Relaxed structures from a DFT study of CHNH adsorbed on Si-terminated TaSi2(10-12)

They can include metastable forms and reference structures, such as a clean host or a free molecule. Learned potentials proposed many of the starting structures, and made any amorphous part.

A slab (CH2NSi60Ta27), relaxed in rev-vdW-DF2 with the first 45 atoms held:
91
Lattice="14.3049 0 0 -4.6427 10.6756 0 0 0 22.5" pbc="T T F"
Si 10.787 1.638 6
Si 6.519 2.264 6.038
Si -0.298 5.197 6
Si 9.74 5.822 6.038
Si 2.923 8.755 6
Si -1.344 9.381 6.038
Si 13.721 0.529 6.488
Si 2.636 4.087 6.488
Si 5.857 7.646 6.488
Ta 8.317 0.564 6.88
Si 4.068 1.101 6.86
Ta 11.538 4.123 6.88
Si 7.289 4.66 6.86
Ta 0.454 7.681 6.88
Si 10.509 8.218 6.86
Ta 0.257 3.004 7.31
Ta 3.478 6.563 7.31
Ta 6.698 10.121 7.31
Ta 1.67 0.107 7.74
Ta 4.891 3.665 7.74
Ta 8.112 7.224 7.74
Si 9.069 3.049 7.759
Si -2.015 6.607 7.759
Si 1.205 10.166 7.759
Si 12.182 1.921 8.132
Si 1.098 5.48 8.132
Si 4.319 9.038 8.132
Si 6.761 2.045 8.581
Si 2.493 2.671 8.62
Si 9.981 5.604 8.581
Si 5.714 6.229 8.62
Si -1.103 9.162 8.581
Si 8.935 9.788 8.62
Si 9.695 0.936 9.069
Si -1.389 4.494 9.069
Si 1.831 8.053 9.069
Si 0.042 1.508 9.442
Si 3.263 5.067 9.442
Si 6.483 8.625 9.442
Ta 4.291 0.971 9.461
Ta 7.512 4.53 9.461
Ta 10.733 8.088 9.461
Ta 10.536 3.411 9.891
Ta -0.548 6.97 9.891
Ta 2.672 10.528 9.891
Ta 11.95 0.509 10.29
Si 5.038 3.435 10.31
Ta 0.865 4.071 10.302
Si 8.286 6.999 10.313
Ta 4.087 7.628 10.298
Si -2.817 10.557 10.31
Si 8.175 2.329 10.712
Si 11.399 5.875 10.7
Si 0.316 9.442 10.694
Si 2.702 2.452 11.237
Si 12.787 3.086 11.177
Si 1.691 6.646 11.176
Si 9.153 9.575 11.248
Si 4.908 10.19 11.162
Si 5.926 6.014 11.255
Si 5.652 1.369 11.726
Si -2.21 8.48 11.712
Si 8.828 4.899 11.78
Ta 0.291 1.404 12.03
Ta 3.501 4.966 12.021
Ta 6.721 8.532 12.008
Si 10.442 1.881 12.139
Si -0.675 5.472 12.21
Si 2.527 9.026 12.206
Ta 3.333 0.224 12.378
Ta 9.785 7.348 12.389
Ta 6.502 3.798 12.464
Ta 7.935 0.902 12.835
Ta 11.122 4.467 12.837
Ta 0.048 8.037 12.842
Si 12.23 0.249 12.926
Si 1.146 3.816 12.948
Si 4.329 7.396 12.929
Si -3.722 9.778 13.247
Si 4.077 2.646 13.259
Si 7.462 6.394 13.262
Si 12.751 2.642 13.58
Si 1.653 6.188 13.578
Si -2.205 6.853 13.603
Si 4.957 9.789 13.574
Si 1.022 10.43 13.631
Si 8.889 3.221 13.732
C 6.73 5.129 14.384
N 7.39 3.911 14.585
H 5.856 5.311 15.016
H 6.967 3.283 15.276

A slab (CH2NSi60Ta27), relaxed in rev-vdW-DF2 with the first 45 atoms held:
91
Lattice="14.3049 0 0 -4.6427 10.6756 0 0 0 22.5" pbc="T T F"
Si 10.787 1.638 6
Si 6.519 2.264 6.038
Si -0.298 5.197 6
Si 9.74 5.822 6.038
Si 2.923 8.755 6
Si -1.344 9.381 6.038
Si 13.721 0.529 6.488
Si 2.636 4.087 6.488
Si 5.857 7.646 6.488
Ta 8.317 0.564 6.88
Si 4.068 1.101 6.86
Ta 11.538 4.123 6.88
Si 7.289 4.66 6.86
Ta 0.454 7.681 6.88
Si 10.509 8.218 6.86
Ta 0.257 3.004 7.31
Ta 3.478 6.563 7.31
Ta 6.698 10.121 7.31
Ta 1.67 0.107 7.74
Ta 4.891 3.665 7.74
Ta 8.112 7.224 7.74
Si 9.069 3.049 7.759
Si -2.015 6.607 7.759
Si 1.205 10.166 7.759
Si 12.182 1.921 8.132
Si 1.098 5.48 8.132
Si 4.319 9.038 8.132
Si 6.761 2.045 8.581
Si 2.493 2.671 8.62
Si 9.981 5.604 8.581
Si 5.714 6.229 8.62
Si -1.103 9.162 8.581
Si 8.935 9.788 8.62
Si 9.695 0.936 9.069
Si -1.389 4.494 9.069
Si 1.831 8.053 9.069
Si 0.042 1.508 9.442
Si 3.263 5.067 9.442
Si 6.483 8.625 9.442
Ta 4.291 0.971 9.461
Ta 7.512 4.53 9.461
Ta 10.733 8.088 9.461
Ta 10.536 3.411 9.891
Ta -0.548 6.97 9.891
Ta 2.672 10.528 9.891
Ta 11.951 0.509 10.34
Si 5.044 3.445 10.305
Ta 0.867 4.075 10.295
Si 8.266 7.005 10.326
Ta 4.072 7.632 10.301
Si -2.793 10.562 10.316
Si 8.184 2.326 10.697
Si 11.407 5.884 10.693
Si 0.309 9.442 10.7
Si 9.181 9.568 11.15
Si 2.721 2.458 11.246
Si 12.759 3.089 11.174
Si 5.93 6.029 11.241
Si 1.693 6.638 11.166
Si 4.927 10.212 11.181
Si 5.636 1.365 11.719
Si 8.873 4.927 11.697
Si -2.261 8.479 11.775
Ta 0.294 1.463 11.99
Ta 3.502 4.964 12.029
Ta 6.767 8.54 12.079
Si -0.688 5.505 12.193
Si 2.543 9.047 12.192
Si 10.394 1.905 12.255
Ta 3.327 0.224 12.416
Ta 6.537 3.79 12.365
Ta 9.702 7.367 12.451
Ta 7.902 0.915 12.837
Ta 11.128 4.489 12.845
Ta 0.034 8.036 12.844
Si 1.11 3.876 12.928
Si 4.386 7.349 12.949
Si 12.37 0.421 12.99
Si -3.743 9.944 13.183
Si 4.13 2.669 13.254
Si 7.322 6.151 13.273
Si 12.96 2.86 13.597
Si 8.86 3.324 13.616
Si 1.707 6.248 13.571
Si -2.212 6.849 13.626
Si 4.81 9.7 13.57
Si 1.007 10.424 13.61
C 7.901 9.418 13.907
N 9.307 8.92 14.087
H 7.386 9.427 14.879
H 9.512 8.669 15.06

A slab (CH2NSi60Ta27), relaxed in rev-vdW-DF2 with the first 45 atoms held:
91
Lattice="14.3049 0 0 -4.6427 10.6756 0 0 0 22.5" pbc="T T F"
Si 10.787 1.638 6
Si 6.519 2.264 6.038
Si -0.298 5.197 6
Si 9.74 5.822 6.038
Si 2.923 8.755 6
Si -1.344 9.381 6.038
Si 13.721 0.529 6.488
Si 2.636 4.087 6.488
Si 5.857 7.646 6.488
Ta 8.317 0.564 6.88
Si 4.068 1.101 6.86
Ta 11.538 4.123 6.88
Si 7.289 4.66 6.86
Ta 0.454 7.681 6.88
Si 10.509 8.218 6.86
Ta 0.257 3.004 7.31
Ta 3.478 6.563 7.31
Ta 6.698 10.121 7.31
Ta 1.67 0.107 7.74
Ta 4.891 3.665 7.74
Ta 8.112 7.224 7.74
Si 9.069 3.049 7.759
Si -2.015 6.607 7.759
Si 1.205 10.166 7.759
Si 12.182 1.921 8.132
Si 1.098 5.48 8.132
Si 4.319 9.038 8.132
Si 6.761 2.045 8.581
Si 2.493 2.671 8.62
Si 9.981 5.604 8.581
Si 5.714 6.229 8.62
Si -1.103 9.162 8.581
Si 8.935 9.788 8.62
Si 9.695 0.936 9.069
Si -1.389 4.494 9.069
Si 1.831 8.053 9.069
Si 0.042 1.508 9.442
Si 3.263 5.067 9.442
Si 6.483 8.625 9.442
Ta 4.291 0.971 9.461
Ta 7.512 4.53 9.461
Ta 10.733 8.088 9.461
Ta 10.536 3.411 9.891
Ta -0.548 6.97 9.891
Ta 2.672 10.528 9.891
Ta 11.95 0.507 10.319
Si 5.067 3.454 10.312
Ta 0.869 4.068 10.292
Si 8.256 7.006 10.301
Ta 4.08 7.626 10.287
Si -2.817 10.557 10.348
Si 8.173 2.323 10.7
Si 11.413 5.869 10.683
Si 0.337 9.416 10.661
Si 2.751 2.487 11.186
Si 12.804 3.031 11.173
Si 1.679 6.64 11.153
Si 9.225 9.591 11.157
Si 4.914 10.192 11.173
Si 5.929 6.026 11.261
Si 5.638 1.367 11.742
Si 8.854 4.896 11.723
Si -2.244 8.476 11.726
Ta 3.496 5.013 12.004
Ta 6.762 8.533 12.05
Ta 0.409 1.388 12.155
Si 10.361 1.952 12.172
Si -0.713 5.501 12.199
Si 2.551 9.045 12.185
Ta 3.38 0.228 12.369
Ta 6.522 3.785 12.411
Ta 9.738 7.274 12.358
Ta 11.143 4.449 12.816
Ta 0.036 8.051 12.828
Ta 7.91 0.92 12.852
Si 1.089 3.951 12.913
Si 4.37 7.445 12.921
Si 12.16 0.333 12.985
Si 4.051 2.793 13.26
Si 7.346 6.175 13.272
Si 12.813 2.687 13.617
Si 8.87 3.313 13.628
Si 1.765 6.32 13.579
Si -2.227 6.862 13.616
Si 9.248 9.455 13.555
Si 4.997 9.862 13.591
Si 1.043 10.376 13.621
N 1.869 0.973 13.815
C 3.096 1.536 14.255
H 1.528 0.277 14.49
H 3.442 1.19 15.235

A slab (CH2NSi60Ta27), relaxed in rev-vdW-DF2 with the first 45 atoms held:
91
Lattice="14.3049 0 0 -4.6427 10.6756 0 0 0 22.5" pbc="T T F"
Si 10.787 1.638 6
Si 6.519 2.264 6.038
Si -0.298 5.197 6
Si 9.74 5.822 6.038
Si 2.923 8.755 6
Si -1.344 9.381 6.038
Si 13.721 0.529 6.488
Si 2.636 4.087 6.488
Si 5.857 7.646 6.488
Ta 8.317 0.564 6.88
Si 4.068 1.101 6.86
Ta 11.538 4.123 6.88
Si 7.289 4.66 6.86
Ta 0.454 7.681 6.88
Si 10.509 8.218 6.86
Ta 0.257 3.004 7.31
Ta 3.478 6.563 7.31
Ta 6.698 10.121 7.31
Ta 1.67 0.107 7.74
Ta 4.891 3.665 7.74
Ta 8.112 7.224 7.74
Si 9.069 3.049 7.759
Si -2.015 6.607 7.759
Si 1.205 10.166 7.759
Si 12.182 1.921 8.132
Si 1.098 5.48 8.132
Si 4.319 9.038 8.132
Si 6.761 2.045 8.581
Si 2.493 2.671 8.62
Si 9.981 5.604 8.581
Si 5.714 6.229 8.62
Si -1.103 9.162 8.581
Si 8.935 9.788 8.62
Si 9.695 0.936 9.069
Si -1.389 4.494 9.069
Si 1.831 8.053 9.069
Si 0.042 1.508 9.442
Si 3.263 5.067 9.442
Si 6.483 8.625 9.442
Ta 4.291 0.971 9.461
Ta 7.512 4.53 9.461
Ta 10.733 8.088 9.461
Ta 10.536 3.411 9.891
Ta -0.548 6.97 9.891
Ta 2.672 10.528 9.891
Ta 11.947 0.511 10.297
Ta 0.869 4.067 10.339
Si 8.269 7.001 10.315
Ta 4.09 7.634 10.297
Si -2.833 10.555 10.301
Si 5.052 3.453 10.358
Si 8.175 2.321 10.705
Si 11.406 5.88 10.701
Si 0.322 9.434 10.687
Si 2.764 2.44 11.137
Si 12.786 3.081 11.179
Si 5.973 6.044 11.195
Si 1.701 6.619 11.179
Si 4.903 10.198 11.167
Si 9.137 9.572 11.257
Si 5.658 1.334 11.684
Si 8.864 4.889 11.715
Si -2.225 8.45 11.719
Ta 0.291 1.401 12.034
Ta 6.721 8.538 12.023
Ta 3.555 4.978 12.08
Si 10.397 1.923 12.212
Si -0.684 5.487 12.189
Si 2.504 9.072 12.201
Ta 3.315 0.183 12.363
Ta 9.764 7.339 12.387
Ta 6.482 3.839 12.49
Ta 11.13 4.469 12.843
Ta 0.051 8.026 12.827
Si 12.209 0.291 12.934
Ta 7.904 0.925 12.85
Si 4.251 7.497 12.915
Si 1.254 3.769 13.041
Si 7.417 6.252 13.207
Si -3.723 9.761 13.238
Si 3.505 2.47 13.445
Si 12.802 2.68 13.581
Si 8.865 3.32 13.633
Si 1.619 6.159 13.606
Si -2.214 6.855 13.623
Si 4.951 9.829 13.581
Si 0.989 10.425 13.631
C 4.834 4.64 13.861
N 5.003 3.258 14.173
H 5.022 5.322 14.697
H 5.417 2.984 15.073

A slab (CH2NSi60Ta27), relaxed in rev-vdW-DF2 with the first 45 atoms held:
91
Lattice="14.3049 0 0 -4.6427 10.6756 0 0 0 22.5" pbc="T T F"
Si 10.787 1.638 6
Si 6.519 2.264 6.038
Si -0.298 5.197 6
Si 9.74 5.822 6.038
Si 2.923 8.755 6
Si -1.344 9.381 6.038
Si 13.721 0.529 6.488
Si 2.636 4.087 6.488
Si 5.857 7.646 6.488
Ta 8.317 0.564 6.88
Si 4.068 1.101 6.86
Ta 11.538 4.123 6.88
Si 7.289 4.66 6.86
Ta 0.454 7.681 6.88
Si 10.509 8.218 6.86
Ta 0.257 3.004 7.31
Ta 3.478 6.563 7.31
Ta 6.698 10.121 7.31
Ta 1.67 0.107 7.74
Ta 4.891 3.665 7.74
Ta 8.112 7.224 7.74
Si 9.069 3.049 7.759
Si -2.015 6.607 7.759
Si 1.205 10.166 7.759
Si 12.182 1.921 8.132
Si 1.098 5.48 8.132
Si 4.319 9.038 8.132
Si 6.761 2.045 8.581
Si 2.493 2.671 8.62
Si 9.981 5.604 8.581
Si 5.714 6.229 8.62
Si -1.103 9.162 8.581
Si 8.935 9.788 8.62
Si 9.695 0.936 9.069
Si -1.389 4.494 9.069
Si 1.831 8.053 9.069
Si 0.042 1.508 9.442
Si 3.263 5.067 9.442
Si 6.483 8.625 9.442
Ta 4.291 0.971 9.461
Ta 7.512 4.53 9.461
Ta 10.733 8.088 9.461
Ta 10.536 3.411 9.891
Ta -0.548 6.97 9.891
Ta 2.672 10.528 9.891
Ta 11.945 0.513 10.298
Si 5.05 3.442 10.339
Ta 0.851 4.081 10.291
Si 8.263 7.002 10.313
Ta 4.091 7.619 10.302
Si -2.83 10.555 10.297
Si 8.181 2.328 10.706
Si 11.394 5.89 10.693
Si 0.324 9.429 10.703
Si 2.683 2.468 11.198
Si 12.776 3.075 11.157
Si 1.696 6.631 11.181
Si 4.908 10.172 11.166
Si 5.93 5.989 11.285
Si 9.135 9.57 11.264
Si 5.668 1.33 11.617
Si 8.855 4.912 11.718
Si -2.217 8.476 11.721
Ta 0.292 1.408 12.015
Ta 3.509 4.935 12.042
Ta 6.719 8.512 12.03
Si 10.393 1.93 12.193
Si -0.676 5.487 12.221
Si 2.496 9.096 12.264
Ta 3.292 0.255 12.357
Ta 9.76 7.34 12.389
Ta 6.541 3.745 12.498
Ta 11.145 4.475 12.825
Ta 0.052 8.037 12.843
Si 12.197 0.29 12.933
Ta 7.913 0.965 12.873
Si 1.117 3.814 12.939
Si 4.328 7.383 12.937
Si -3.706 9.782 13.237
Si 4.151 2.636 13.326
Si 7.379 6.215 13.274
Si 12.822 2.689 13.563
Si 1.663 6.187 13.585
Si -2.214 6.878 13.628
Si 4.928 9.813 13.578
Si 8.951 3.372 13.652
Si 0.795 10.48 13.713
N 5.713 2.564 14.341
C 6.387 1.249 14.526
H 5.684 3.112 15.207
H 6.711 1.095 15.564
